Relaxed point defects in Sr3TaAs3O (Pnma)

Each is one defect in a periodic cell, named by the atoms that it adds and removes. Nearby atoms may have rearranged, and its site needn't be the most stable one. Unless it was free, the lattice is the bulk crystal's, which may come from another functional.

O in place of one Ta atom (As24O9Sr24Ta7, charge -1), loosely relaxed in r2SCAN+rVV10:
64
Lattice="6.3919 -10.6808 0 -6.3919 -10.6808 0 0 0 -12.9392" pbc="T T T"
Ta 2.188 -13.393 -12.336
O 4.064 -13.371 -12.279
Ta -4.203 -13.31 -12.335
O -2.327 -13.334 -12.278
As 1.533 -11.226 -11.377
As 1.535 -4.796 -11.38
Sr -1.602 -15.552 -11.328
As 1.543 -15.53 -11.316
As -4.85 -11.173 -11.312
Sr 4.788 -11.152 -11.328
Sr -1.594 -11.147 -11.289
Sr 1.505 -8.011 -11.291
Sr -1.593 -4.876 -11.288
As 4.76 -8.012 -11.198
Sr 1.539 -18.691 -11.081
As -1.674 -8.013 -11.097
As 1.568 -8.009 -8.317
Sr 1.607 -15.572 -8.087
As -1.661 -15.492 -8.141
As -1.638 -11.19 -8.12
Sr 1.6 -11.164 -8.144
As 4.731 -11.204 -8.141
Sr -4.785 -11.124 -8.083
Sr 4.645 -8.008 -8.092
Sr 1.599 -4.854 -8.145
As -1.638 -4.827 -8.12
Sr -1.503 -8.008 -7.99
As 1.521 -18.689 -7.829
O 0.866 -13.365 -7.183
O 0.867 -2.652 -7.183
Ta -1.015 -13.345 -7.137
Ta -1.014 -2.671 -7.138
O 1.231 -18.688 -5.888
Ta 1.63 -8.009 -5.822
O 3.659 -8.01 -5.809
O -0.396 -8.009 -5.745
As 1.674 -16.928 -5.009
As -4.718 -9.767 -5.006
Sr -1.674 -16.608 -4.912
Sr 4.718 -10.091 -4.91
Sr 1.675 -13.405 -4.834
Sr -4.717 -13.296 -4.834
As -1.572 -13.339 -4.767
As 1.659 -10.358 -4.814
Sr -1.402 -10.092 -4.843
Sr -1.403 -5.925 -4.844
As 1.658 -5.66 -4.816
As -1.571 -2.677 -4.767
As 1.66 -13.435 -1.787
As -4.732 -13.27 -1.785
Sr 1.592 -16.584 -1.685
Sr -1.505 -13.34 -1.729
Sr 1.63 -10.246 -1.678
Sr -4.8 -10.12 -1.682
Sr 1.629 -5.778 -1.68
Sr -1.506 -2.683 -1.73
As -1.527 -16.538 -1.639
As 4.865 -10.168 -1.638
As -1.526 -10.144 -1.572
As -1.526 -5.879 -1.572
O 2.345 -8.012 -0.721
O -4.073 -8.011 -0.583
Ta 4.221 -8.012 -0.647
Ta -2.189 -8.012 -0.548

O in place of one Ta atom (As24O9Sr24Ta7, charge -3), loosely relaxed in r2SCAN+rVV10:
64
Lattice="6.3919 -10.6808 0 -6.3919 -10.6808 0 0 0 -12.9392" pbc="T T T"
Ta -4.204 -13.287 -12.413
Ta 2.179 -13.378 -12.305
O 4.06 -13.357 -12.272
O -2.327 -13.306 -12.321
As -4.861 -11.128 -11.485
As 1.539 -11.174 -11.402
Sr -1.587 -11.124 -11.355
Sr 4.783 -11.122 -11.394
As 1.505 -4.735 -11.374
Sr -1.604 -15.524 -11.311
Sr 1.481 -7.985 -11.292
As 1.533 -15.496 -11.212
As 4.74 -7.998 -11.197
Sr -1.63 -4.867 -11.245
Sr 1.534 -18.707 -11.07
As -1.693 -8.014 -11.102
Sr -4.794 -11.318 -8.303
As 1.523 -8.102 -8.327
As 4.709 -11.352 -8.242
As -1.61 -11.329 -8.205
Sr 1.605 -11.26 -8.186
As -1.657 -15.608 -8.131
Sr 4.632 -8.117 -8.102
As -1.675 -4.961 -8.065
Sr 1.597 -4.986 -8.125
Sr 1.571 -15.857 -7.894
Sr -1.616 -8.123 -7.937
As -4.956 -8.362 -7.655
O 0.863 -2.787 -7.282
Ta -0.958 -13.456 -7.165
O 0.914 -13.468 -7.223
Ta -1.016 -2.771 -7.159
O 3.677 -8.075 -5.852
Ta 1.653 -8.039 -5.819
O -0.383 -8.056 -5.743
As -4.658 -9.89 -5.521
Sr -4.643 -13.222 -4.952
Sr 4.808 -10.117 -5.006
Sr -1.443 -16.713 -4.856
As 1.907 -16.479 -4.855
Sr -1.401 -10.158 -4.923
As -1.508 -13.383 -4.795
Sr 1.735 -13.405 -4.815
As 1.693 -10.361 -4.797
Sr -1.358 -5.959 -4.791
As 1.73 -5.701 -4.81
As -1.475 -2.666 -4.782
O 0.628 -17.374 -3.831
As -4.727 -13.228 -1.863
Sr -4.791 -10.003 -1.929
Sr 1.563 -16.54 -1.821
Sr -1.5 -13.318 -1.772
As 1.645 -13.372 -1.736
Sr 1.635 -10.225 -1.688
As 4.887 -10.106 -1.699
Sr 1.642 -5.744 -1.699
Sr -1.524 -2.666 -1.741
As -1.537 -10.099 -1.645
As -1.59 -16.458 -1.517
As -1.493 -5.853 -1.528
O 2.325 -7.99 -0.724
O -4.083 -7.998 -0.625
Ta -2.208 -7.984 -0.562
Ta 4.203 -7.969 -0.645

O in place of one Ta atom (As24O9Sr24Ta7, charge -5), loosely relaxed in r2SCAN+rVV10:
64
Lattice="6.3919 -10.6808 0 -6.3919 -10.6808 0 0 0 -12.9392" pbc="T T T"
O -2.294 -13.359 -12.259
Ta -4.178 -13.344 -12.298
Ta 2.213 -13.35 -12.289
O 4.1 -13.357 -12.234
As 1.528 -4.828 -11.352
Sr -1.581 -15.579 -11.342
As 1.532 -15.48 -11.291
As -4.834 -11.208 -11.279
As 1.544 -11.177 -11.333
Sr 4.825 -11.144 -11.299
Sr 1.456 -8.007 -11.294
Sr 1.453 -18.657 -11.204
Sr -1.598 -11.164 -11.24
As 4.675 -8.02 -11.211
Sr -1.625 -4.889 -11.229
As -1.736 -8.032 -11.062
As 1.51 -8.018 -8.324
As -1.758 -15.364 -8.238
As 1.44 -18.763 -8.136
Sr 1.613 -11.168 -8.108
As 4.73 -11.238 -8.136
As -1.614 -11.126 -8.08
Sr 4.658 -8.054 -8.146
Sr 1.572 -4.899 -8.107
As -1.674 -4.835 -8.075
Sr -4.768 -11.07 -7.861
Sr -1.588 -7.974 -7.908
Sr 1.491 -15.828 -7.779
O 0.882 -13.362 -7.207
O 0.888 -2.704 -7.188
O 0.184 -17.794 -7.092
Ta -0.992 -13.323 -7.138
Ta -0.986 -2.684 -7.109
O 3.651 -8.107 -5.85
Ta 1.643 -8.031 -5.806
O -0.405 -8.018 -5.712
Sr -1.243 -16.787 -5.165
Sr 4.819 -10.134 -4.916
As -1.501 -13.42 -4.774
Sr 1.736 -13.426 -4.806
Sr -4.652 -13.31 -4.806
As 1.64 -10.352 -4.755
As -4.72 -10.29 -4.814
Sr -1.52 -10.139 -4.83
Sr -1.412 -5.888 -4.78
As 1.778 -5.72 -4.806
As -1.5 -2.665 -4.751
As 1.908 -16.39 -4.654
Sr -4.752 -10.181 -1.795
Sr 1.679 -16.488 -1.702
Sr -1.49 -13.38 -1.741
As -4.717 -13.346 -1.725
As 1.68 -13.342 -1.713
Sr 1.638 -10.245 -1.665
Sr 1.696 -5.783 -1.709
Sr -1.496 -2.7 -1.713
As -1.476 -16.574 -1.639
As 4.88 -10.197 -1.589
As -1.481 -10.175 -1.52
As -1.415 -5.889 -1.477
O -4.034 -8.014 -0.656
O 2.33 -8.009 -0.747
Ta 4.209 -8.026 -0.657
Ta -2.166 -8.028 -0.535

O in place of one Ta atom (As24O9Sr24Ta7, charge +2, atomic moments summing to 0.5 μB), loosely relaxed in r2SCAN+rVV10:
64
Lattice="6.3919 -10.6808 0 -6.3919 -10.6808 0 0 0 -12.9392" pbc="T T T"
Ta 2.176 -13.379 -12.34
Ta -4.216 -13.319 -12.339
O 4.044 -13.368 -12.215
O -2.347 -13.331 -12.215
As 1.484 -15.579 -11.478
As -4.909 -11.118 -11.482
Sr -1.681 -15.576 -11.322
As 1.466 -11.276 -11.281
Sr 4.71 -11.123 -11.325
Sr 1.474 -8.009 -11.289
As 1.468 -4.741 -11.279
Sr -1.648 -11.129 -11.211
As 4.756 -8.009 -11.169
Sr -1.647 -4.887 -11.207
Sr 1.498 -18.689 -11.121
As -1.738 -8.009 -10.958
Sr 1.387 -15.139 -8.505
Sr -5.007 -11.571 -8.512
As 1.47 -8.012 -8.273
As -1.707 -15.408 -8.117
As 4.687 -11.297 -8.122
Sr 1.568 -11.049 -8.06
Sr 4.565 -8.013 -8.062
Sr 1.565 -4.976 -8.059
As -2.025 -11.09 -7.869
As -2.02 -4.934 -7.867
Sr -1.523 -8.011 -7.729
O 0.741 -13.202 -7.198
O 0.742 -2.822 -7.197
As 1.413 -18.696 -7.094
Ta -1.124 -13.285 -7.015
Ta -1.123 -2.739 -7.017
O -0.141 -18.701 -6.186
As 2.566 -16.702 -6.105
As -3.818 -10.013 -6.112
Ta 1.641 -8.012 -5.77
O 3.599 -8.011 -5.802
O -0.355 -8.011 -5.548
Sr -1.575 -16.746 -4.999
Sr 4.816 -9.961 -5.001
Sr 1.764 -13.399 -4.877
Sr -4.629 -13.306 -4.877
As 1.784 -10.378 -4.799
As 1.784 -5.645 -4.798
As -1.48 -13.41 -4.659
As -1.479 -2.611 -4.66
Sr -1.159 -10.082 -4.559
Sr -1.161 -5.938 -4.56
As 1.737 -13.392 -1.799
As -4.654 -13.307 -1.799
As -1.423 -16.564 -1.689
Sr 1.719 -10.238 -1.661
As 4.968 -10.134 -1.691
Sr 1.719 -5.779 -1.661
Sr -1.427 -13.363 -1.626
Sr -1.427 -2.655 -1.627
Sr 1.676 -16.506 -1.54
Sr -4.717 -10.192 -1.54
As -1.475 -10.146 -1.436
As -1.472 -5.871 -1.433
O 2.417 -8.009 -0.709
O -4.043 -8.009 -0.554
Ta 4.291 -8.009 -0.647
Ta -2.164 -8.009 -0.437

O in place of one Ta atom (As24O9Sr24Ta7, charge -2, atomic moments summing to 0.4 μB), loosely relaxed in r2SCAN+rVV10:
64
Lattice="6.3919 -10.6808 0 -6.3919 -10.6808 0 0 0 -12.9392" pbc="T T T"
Ta 2.196 -13.385 -12.331
O 4.074 -13.366 -12.275
Ta -4.195 -13.317 -12.331
O -2.317 -13.336 -12.275
As 1.534 -11.22 -11.371
As 1.536 -4.802 -11.373
Sr -1.596 -15.554 -11.323
As 1.545 -15.518 -11.313
As -4.848 -11.184 -11.311
Sr -1.596 -11.144 -11.286
Sr 4.794 -11.147 -11.324
Sr 1.505 -8.01 -11.285
Sr -1.595 -4.876 -11.286
As 4.749 -8.01 -11.196
Sr 1.537 -18.691 -11.063
As -1.668 -8.01 -11.106
As 1.568 -8.009 -8.311
As -1.665 -15.493 -8.144
As -1.635 -11.197 -8.119
Sr 1.602 -11.165 -8.127
As 4.725 -11.207 -8.146
Sr 4.677 -8.01 -8.069
Sr 1.602 -4.853 -8.128
As -1.634 -4.822 -8.119
Sr 1.605 -15.616 -8.05
Sr -4.788 -11.084 -8.049
Sr -1.527 -8.01 -7.991
As 1.529 -18.69 -7.9
O 0.873 -13.369 -7.188
O 0.873 -2.649 -7.188
Ta -1.005 -13.353 -7.135
Ta -1.006 -2.666 -7.136
O 1.215 -18.691 -5.9
Ta 1.617 -8.01 -5.814
O 3.645 -8.01 -5.803
O -0.413 -8.01 -5.744
As 1.64 -16.844 -4.991
As -4.752 -9.857 -4.99
Sr -1.654 -16.617 -4.914
Sr -1.443 -10.101 -4.853
Sr 4.738 -10.084 -4.914
Sr -1.443 -5.918 -4.854
Sr 1.686 -13.475 -4.833
As -1.559 -13.352 -4.767
Sr -4.706 -13.226 -4.833
As 1.645 -10.366 -4.815
As 1.645 -5.654 -4.816
As -1.558 -2.667 -4.767
As 1.668 -13.42 -1.777
As -4.723 -13.283 -1.777
Sr 1.602 -16.58 -1.74
Sr -1.499 -13.343 -1.731
Sr 1.632 -10.246 -1.687
Sr -4.789 -10.122 -1.739
Sr 1.631 -5.775 -1.688
Sr -1.499 -2.677 -1.731
As -1.527 -16.536 -1.629
As 4.866 -10.164 -1.628
As -1.518 -10.147 -1.572
As -1.519 -5.873 -1.573
O 2.339 -8.01 -0.725
O -4.068 -8.01 -0.606
Ta -2.189 -8.01 -0.556
Ta 4.215 -8.01 -0.643

O in place of one Ta atom (As24O9Sr24Ta7, charge -4, atomic moments summing to 0.5 μB), loosely relaxed in r2SCAN+rVV10:
64
Lattice="6.3919 -10.6808 0 -6.3919 -10.6808 0 0 0 -12.9392" pbc="T T T"
Ta 2.21 -13.359 -12.269
Ta -4.179 -13.331 -12.323
O -2.297 -13.349 -12.274
O 4.094 -13.359 -12.223
As 1.528 -4.807 -11.364
Sr -1.58 -15.562 -11.337
As -4.831 -11.203 -11.302
Sr -1.584 -11.162 -11.256
As 1.553 -11.18 -11.33
Sr 4.819 -11.14 -11.307
Sr 1.482 -8.001 -11.29
As 1.541 -15.493 -11.247
As 4.729 -8.009 -11.205
Sr -1.62 -4.887 -11.223
Sr 1.505 -18.681 -11.135
As -1.704 -8.034 -11.063
As 1.522 -8.029 -8.318
As -1.766 -15.369 -8.223
As 4.722 -11.26 -8.145
Sr 1.613 -11.184 -8.111
As -1.62 -11.129 -8.091
Sr 4.649 -8.068 -8.124
As -1.681 -4.852 -8.062
Sr 1.566 -4.913 -8.116
Sr -4.786 -11.171 -7.989
As -4.902 -8.192 -7.9
Sr -1.55 -7.979 -7.924
Sr 1.501 -15.818 -7.783
O 0.204 -17.752 -7.156
O 0.875 -13.377 -7.196
O 0.872 -2.722 -7.199
Ta -1 -13.322 -7.14
Ta -1.004 -2.7 -7.103
O 3.655 -8.095 -5.84
Ta 1.639 -8.028 -5.806
O -0.402 -8.014 -5.712
Sr -1.323 -16.739 -5.118
As -4.733 -10.212 -4.97
Sr -1.477 -10.128 -4.851
Sr 4.77 -10.13 -4.929
Sr 1.72 -13.451 -4.79
As -1.524 -13.395 -4.776
Sr -4.658 -13.301 -4.831
As 1.641 -10.356 -4.76
Sr -1.432 -5.895 -4.773
As 1.759 -5.712 -4.809
As -1.502 -2.661 -4.737
As 1.859 -16.442 -4.643
As -4.712 -13.305 -1.759
Sr -4.745 -10.124 -1.836
Sr 1.667 -16.49 -1.671
Sr -1.481 -13.37 -1.748
As 1.682 -13.352 -1.696
Sr 1.645 -10.244 -1.661
Sr 1.691 -5.779 -1.709
Sr -1.499 -2.698 -1.702
As -1.487 -16.563 -1.636
As 4.898 -10.181 -1.611
As -1.49 -10.158 -1.547
As -1.429 -5.885 -1.471
O 2.349 -8.01 -0.732
Ta 4.227 -8.017 -0.651
O -4.04 -8.017 -0.625
Ta -2.167 -8.023 -0.528

As in place of one O atom (As25O7Sr24Ta8, charge -1), loosely relaxed in r2SCAN+rVV10:
64
Lattice="6.3919 -10.6808 0 -6.3919 -10.6808 0 0 0 -12.9392" pbc="T T T"
Ta -4.199 -13.417 -12.285
Ta 2.19 -13.287 -12.287
O -2.324 -13.383 -12.218
O 4.066 -13.322 -12.219
Sr -1.594 -15.569 -11.276
As 1.513 -15.423 -11.311
As -4.879 -11.281 -11.311
Sr -1.628 -11.129 -11.327
As 1.531 -11.146 -11.3
Sr 4.794 -11.133 -11.278
Sr 1.515 -8.014 -11.276
Sr -1.63 -4.895 -11.326
As 1.532 -4.879 -11.302
As -1.665 -8.012 -11.2
As 4.734 -8.01 -11.151
Sr 1.489 -18.691 -11.054
Sr -1.685 -8.011 -8.168
As 1.533 -8.011 -8.226
As 1.537 -18.691 -8.123
As -1.672 -15.51 -8.06
Sr 1.591 -15.545 -8.112
Sr -4.801 -11.156 -8.11
As -1.672 -11.199 -8.083
As 4.721 -11.191 -8.061
Sr 1.582 -11.142 -8.139
Sr 4.693 -8.01 -8.102
Sr 1.581 -4.88 -8.138
As -1.673 -4.823 -8.082
O 0.867 -13.338 -7.176
O 0.867 -2.683 -7.176
Ta -1.01 -13.347 -7.103
Ta -1.01 -2.674 -7.103
Ta 1.021 -18.692 -5.76
O -0.863 -8.011 -5.773
Ta 1.014 -8.01 -5.848
O -0.856 -18.692 -5.716
As 1.679 -16.476 -4.924
As -4.712 -10.226 -4.923
As 1.69 -10.154 -4.877
As 1.69 -5.867 -4.877
Sr -1.578 -16.475 -4.797
Sr -4.676 -13.4 -4.808
Sr 1.715 -13.303 -4.806
Sr -1.581 -10.207 -4.793
Sr 4.815 -10.228 -4.796
Sr -1.581 -5.815 -4.792
As -1.511 -13.345 -4.717
As -1.512 -2.676 -4.718
Sr 1.582 -16.109 -1.799
Sr -4.811 -10.587 -1.799
Sr -1.482 -13.338 -1.66
As 1.692 -13.164 -1.748
Sr 1.633 -10.137 -1.656
Sr 1.631 -5.89 -1.659
As 1.692 -2.859 -1.746
Sr -1.486 -2.685 -1.661
As -1.539 -16.501 -1.615
As -1.488 -10.219 -1.624
As 4.854 -10.203 -1.617
As -1.489 -5.804 -1.623
As -4.471 -8.009 -0.908
Ta -2.111 -8.012 -0.689
O 2.435 -8.012 -0.679
Ta 4.316 -8.013 -0.627

As in place of one Sr atom (As25O8Sr23Ta8, charge -1), relaxed in r2SCAN+rVV10:
64
Lattice="6.3919 -10.6808 0 -6.3919 -10.6808 0 0 0 -12.9392" pbc="T T T"
Ta 2.185 -13.303 -12.395
Ta -4.197 -13.305 -12.321
O 4.064 -13.307 -12.273
O -2.32 -13.308 -12.244
As 1.511 -15.432 -11.438
As -4.869 -11.142 -11.352
As 1.504 -11.135 -11.418
As 1.511 -4.776 -11.36
Sr -1.579 -15.502 -11.266
Sr -1.614 -11.1 -11.29
Sr 4.769 -11.112 -11.3
Sr 1.496 -7.973 -11.284
Sr 1.508 -18.587 -11.242
As -1.664 -7.962 -11.194
As 4.731 -7.97 -11.183
Sr -1.67 -4.807 -11.228
As 1.586 -18.659 -8.174
Sr 1.585 -11.164 -8.224
As 1.543 -8.007 -8.238
Sr -1.668 -7.944 -8.158
Sr 1.562 -4.864 -8.154
As -1.718 -15.472 -8.113
As 4.733 -11.181 -8.102
Sr -4.817 -11.128 -8.131
As -1.712 -11.127 -8.101
Sr 4.685 -7.969 -8.111
As -1.654 -4.808 -8.059
As 0.929 -16.465 -7.222
O 0.79 -13.18 -7.174
O 0.9 -2.65 -7.187
Ta -1.035 -13.302 -7.144
Ta -0.987 -2.675 -7.129
Ta 1.033 -8.028 -5.851
O -0.844 -8.008 -5.779
Ta 0.885 -18.738 -5.746
O -0.981 -18.791 -5.643
Sr 1.747 -13.452 -4.962
As -4.731 -10.21 -4.888
As 1.655 -10.191 -4.889
As 1.702 -5.881 -4.857
Sr -1.579 -16.47 -4.841
Sr -4.659 -13.375 -4.824
Sr 4.753 -10.301 -4.799
Sr -1.583 -10.21 -4.846
Sr -1.519 -5.797 -4.831
As 1.783 -16.658 -4.695
As -1.509 -13.344 -4.738
As -1.477 -2.705 -4.728
As 1.732 -13.295 -1.867
As -4.682 -13.305 -1.773
Sr -1.439 -13.317 -1.683
Sr -4.774 -10.167 -1.659
Sr 1.621 -10.174 -1.687
Sr 1.635 -5.764 -1.652
Sr -1.459 -2.65 -1.691
As -1.509 -16.503 -1.619
Sr 1.626 -16.416 -1.583
As -1.523 -10.125 -1.628
As 4.882 -10.132 -1.604
As -1.496 -5.827 -1.604
O -4.055 -7.965 -0.692
O 2.349 -7.97 -0.717
Ta -2.177 -7.971 -0.639
Ta 4.225 -7.973 -0.634

As in place of one Sr atom (As25O8Sr23Ta8, charge -3), relaxed in r2SCAN+rVV10:
64
Lattice="6.3919 -10.6808 0 -6.3919 -10.6808 0 0 0 -12.9392" pbc="T T T"
Ta -4.13 -13.45 -12.277
Ta 2.262 -13.248 -12.276
O -2.242 -13.425 -12.224
O 4.15 -13.273 -12.223
As 0.142 -18.691 -12.105
Sr 1.429 -8.008 -11.382
Sr -1.491 -15.669 -11.322
Sr -1.606 -11.146 -11.307
As 1.56 -11.107 -11.336
Sr 4.901 -11.029 -11.321
Sr -1.605 -4.87 -11.303
As 1.56 -4.909 -11.331
As 1.587 -15.292 -11.173
As -4.803 -11.403 -11.174
As -1.683 -8.009 -11.221
As 4.356 -8.009 -11.033
As 1.512 -8.014 -8.255
As 1.521 -18.691 -8.159
Sr 1.614 -11.156 -8.163
Sr -1.739 -8.01 -8.202
Sr 1.611 -4.871 -8.159
Sr 1.61 -15.6 -8.084
As -1.651 -15.504 -8.061
As -1.639 -11.195 -8.07
As 4.741 -11.206 -8.064
Sr -4.785 -11.103 -8.082
Sr 4.734 -8.016 -8.097
As -1.64 -4.828 -8.068
O 0.904 -13.354 -7.156
O 0.903 -2.671 -7.156
Ta -0.973 -13.346 -7.097
Ta -0.973 -2.678 -7.097
Ta 0.995 -8.012 -5.879
Ta 1.034 -18.695 -5.773
O -0.885 -8.013 -5.788
O -0.854 -18.694 -5.723
As 1.673 -10.168 -4.909
As 1.673 -5.86 -4.905
Sr -1.57 -16.476 -4.827
As 1.683 -16.53 -4.783
Sr 1.724 -13.369 -4.753
Sr -4.67 -13.337 -4.753
As -4.709 -10.176 -4.781
Sr -1.593 -10.201 -4.785
Sr 4.821 -10.232 -4.831
Sr -1.592 -5.824 -4.785
As -1.498 -13.335 -4.72
As -1.499 -2.69 -4.72
As -1.599 -16.48 -1.741
Sr -1.452 -13.351 -1.658
As 1.712 -13.359 -1.731
As -4.68 -13.339 -1.732
Sr 1.676 -10.178 -1.658
As 4.793 -10.216 -1.741
Sr 1.676 -5.838 -1.655
Sr -1.452 -2.667 -1.658
As -1.457 -10.206 -1.607
As -1.459 -5.812 -1.604
Sr 1.507 -16.524 -1.353
Sr -4.882 -10.176 -1.355
O -3.928 -8.009 -0.93
Ta -2.113 -8.01 -0.678
O 2.419 -8.008 -0.726
Ta 4.383 -8.007 -0.658

As in place of one Sr atom (As25O8Sr23Ta8, charge -2, atomic moments summing to 0.5 μB), relaxed in r2SCAN+rVV10:
64
Lattice="6.3919 -10.6808 0 -6.3919 -10.6808 0 0 0 -12.9392" pbc="T T T"
Ta -4.164 -13.408 -12.292
Ta 2.228 -13.289 -12.293
O -2.278 -13.38 -12.223
O 4.114 -13.32 -12.223
As 0.187 -18.691 -12.047
Sr 1.42 -8.009 -11.353
Sr -1.542 -15.573 -11.273
Sr -1.619 -11.123 -11.305
As 1.556 -11.139 -11.326
Sr 4.849 -11.126 -11.275
Sr -1.618 -4.896 -11.303
As 1.558 -4.877 -11.325
As 1.544 -15.368 -11.24
As -4.849 -11.328 -11.24
As -1.678 -8.009 -11.218
As 4.42 -8.009 -11.039
As 1.517 -18.692 -8.156
Sr -1.737 -8.011 -8.193
As 1.525 -8.012 -8.248
Sr 1.599 -15.603 -8.105
As -1.66 -15.511 -8.057
As -1.648 -11.202 -8.074
Sr 1.602 -11.153 -8.147
As 4.732 -11.193 -8.059
Sr -4.793 -11.101 -8.106
Sr 4.734 -8.012 -8.058
Sr 1.601 -4.871 -8.146
As -1.65 -4.82 -8.071
O 0.894 -13.36 -7.165
O 0.894 -2.663 -7.166
Ta -0.982 -13.353 -7.098
Ta -0.982 -2.669 -7.098
Ta 1.01 -8.012 -5.868
Ta 1.045 -18.693 -5.77
O -0.869 -8.012 -5.785
O -0.843 -18.693 -5.703
As 1.692 -10.163 -4.893
As 1.691 -5.861 -4.891
Sr -1.554 -16.475 -4.806
As 1.691 -16.521 -4.791
Sr 1.729 -13.364 -4.775
Sr -4.664 -13.341 -4.775
As -4.702 -10.184 -4.791
Sr -1.581 -10.205 -4.794
Sr 4.838 -10.23 -4.807
Sr -1.581 -5.82 -4.793
As -1.494 -13.342 -4.716
As -1.493 -2.683 -4.717
As -1.562 -16.491 -1.675
As -4.688 -13.35 -1.745
As 1.704 -13.351 -1.745
Sr -1.457 -13.334 -1.658
As 4.83 -10.208 -1.676
Sr -1.457 -2.687 -1.658
As -1.449 -10.203 -1.612
Sr 1.67 -10.184 -1.647
As -1.45 -5.818 -1.61
Sr 1.669 -5.835 -1.647
Sr 1.579 -16.52 -1.467
Sr -4.812 -10.181 -1.468
O -3.915 -8.01 -0.945
Ta -2.102 -8.011 -0.675
O 2.412 -8.009 -0.708
Ta 4.355 -8.009 -0.647

As in place of one Sr atom (As25O8Sr23Ta8, charge +2, atomic moments summing to 0.4 μB), relaxed in r2SCAN+rVV10:
64
Lattice="6.3919 -10.6808 0 -6.3919 -10.6808 0 0 0 -12.9392" pbc="T T T"
Ta -4.205 -13.298 -12.28
Ta 2.199 -13.294 -12.332
O -2.332 -13.303 -12.216
O 4.072 -13.307 -12.238
As 1.517 -15.453 -11.387
As 1.517 -11.144 -11.389
Sr 1.458 -18.641 -11.334
Sr -1.608 -15.516 -11.281
As -4.858 -11.12 -11.334
Sr -1.624 -11.079 -11.317
Sr 4.798 -11.106 -11.304
Sr 1.464 -7.945 -11.3
As 1.537 -4.762 -11.271
As 4.697 -7.972 -11.169
As -1.713 -7.95 -11.2
Sr -1.621 -4.809 -11.215
As 1.483 -8.01 -8.256
As 1.451 -18.551 -8.222
Sr -4.839 -11.209 -8.172
Sr 1.605 -11.148 -8.192
Sr -1.694 -7.987 -8.158
As -1.721 -11.239 -8.113
As 4.732 -11.227 -8.096
Sr 4.588 -8.106 -8.127
Sr 1.593 -4.901 -8.098
As -1.33 -15.674 -8.018
As -1.737 -4.841 -8.028
As 1.16 -16.185 -7.552
O 0.878 -2.697 -7.177
Ta -0.949 -13.329 -7.09
O 0.863 -13.17 -7.091
Ta -1.008 -2.702 -7.102
Ta 1.013 -8.017 -5.858
Ta 0.94 -18.759 -5.819
O -0.862 -8.021 -5.781
O -0.922 -18.756 -5.737
As 1.615 -16.514 -5.032
Sr 1.772 -13.302 -4.851
As -4.695 -10.161 -4.893
As 1.682 -10.157 -4.885
As 1.667 -5.854 -4.884
Sr -1.647 -16.531 -4.765
Sr -4.685 -13.375 -4.781
Sr 4.779 -10.266 -4.781
Sr -1.545 -10.224 -4.808
Sr -1.545 -5.804 -4.834
As -1.514 -13.38 -4.729
As -1.481 -2.687 -4.703
As 1.686 -13.32 -1.772
Sr 1.62 -16.448 -1.675
As -4.699 -13.317 -1.73
Sr -1.489 -13.307 -1.657
Sr 1.616 -10.139 -1.702
Sr -1.451 -2.646 -1.655
As -1.488 -16.492 -1.593
Sr -4.77 -10.195 -1.638
As -1.515 -10.122 -1.622
As 4.88 -10.13 -1.597
As -1.54 -5.81 -1.631
Sr 1.614 -5.763 -1.65
O -4.066 -7.962 -0.741
Ta -2.188 -7.966 -0.654
O 2.348 -7.958 -0.715
Ta 4.222 -7.971 -0.626

As in place of one Ta atom (As25O8Sr24Ta7, charge -2), loosely relaxed in r2SCAN+rVV10:
64
Lattice="6.3919 -10.6808 0 -6.3919 -10.6808 0 0 0 -12.9392" pbc="T T T"
Ta 2.199 -13.365 -12.317
O 4.078 -13.358 -12.256
Ta -4.193 -13.336 -12.316
O -2.314 -13.344 -12.255
As 1.531 -11.206 -11.354
As 1.531 -4.815 -11.354
Sr -1.597 -15.56 -11.304
As 1.54 -15.501 -11.31
As -4.853 -11.201 -11.31
Sr -1.602 -11.144 -11.272
Sr 4.795 -11.142 -11.304
Sr 1.515 -8.01 -11.277
Sr -1.602 -4.877 -11.272
As 4.758 -8.01 -11.189
Sr 1.56 -18.692 -11.15
As -1.643 -8.01 -11.14
As 1.561 -8.01 -8.312
As 1.495 -18.691 -8.143
As -1.682 -15.492 -8.121
As -1.669 -11.191 -8.088
Sr 1.585 -11.159 -8.121
As 4.71 -11.208 -8.119
Sr 4.641 -8.01 -8.066
Sr 1.585 -4.861 -8.121
As -1.669 -4.83 -8.088
Sr 1.567 -15.627 -8.039
Sr -4.824 -11.074 -8.04
Sr -1.528 -8.011 -8.021
O 0.865 -13.367 -7.188
O 0.865 -2.653 -7.188
Ta -1.011 -13.353 -7.114
Ta -1.011 -2.668 -7.114
As -4.01 -8.009 -5.867
Ta 1.61 -8.01 -5.81
O 3.667 -8.01 -5.792
O -0.365 -8.01 -5.742
Sr -1.713 -16.605 -4.892
As 1.558 -16.619 -4.856
As -4.834 -10.081 -4.857
Sr -1.482 -10.089 -4.862
Sr 4.679 -10.095 -4.89
Sr -1.481 -5.931 -4.862
Sr 1.714 -13.448 -4.821
Sr -4.678 -13.253 -4.82
As 1.615 -10.359 -4.802
As 1.615 -5.661 -4.803
As -1.529 -13.361 -4.747
As -1.529 -2.66 -4.748
As 1.671 -13.389 -1.758
As -4.721 -13.313 -1.757
Sr 1.618 -16.532 -1.674
Sr -1.493 -13.346 -1.714
Sr -4.773 -10.169 -1.673
Sr 1.629 -10.235 -1.677
Sr 1.629 -5.785 -1.678
Sr -1.493 -2.675 -1.715
As -1.516 -16.537 -1.613
As -1.512 -10.154 -1.584
As 4.876 -10.165 -1.613
As -1.511 -5.868 -1.585
O 2.345 -8.01 -0.717
O -4.049 -8.01 -0.639
Ta -2.167 -8.011 -0.583
Ta 4.222 -8.011 -0.633
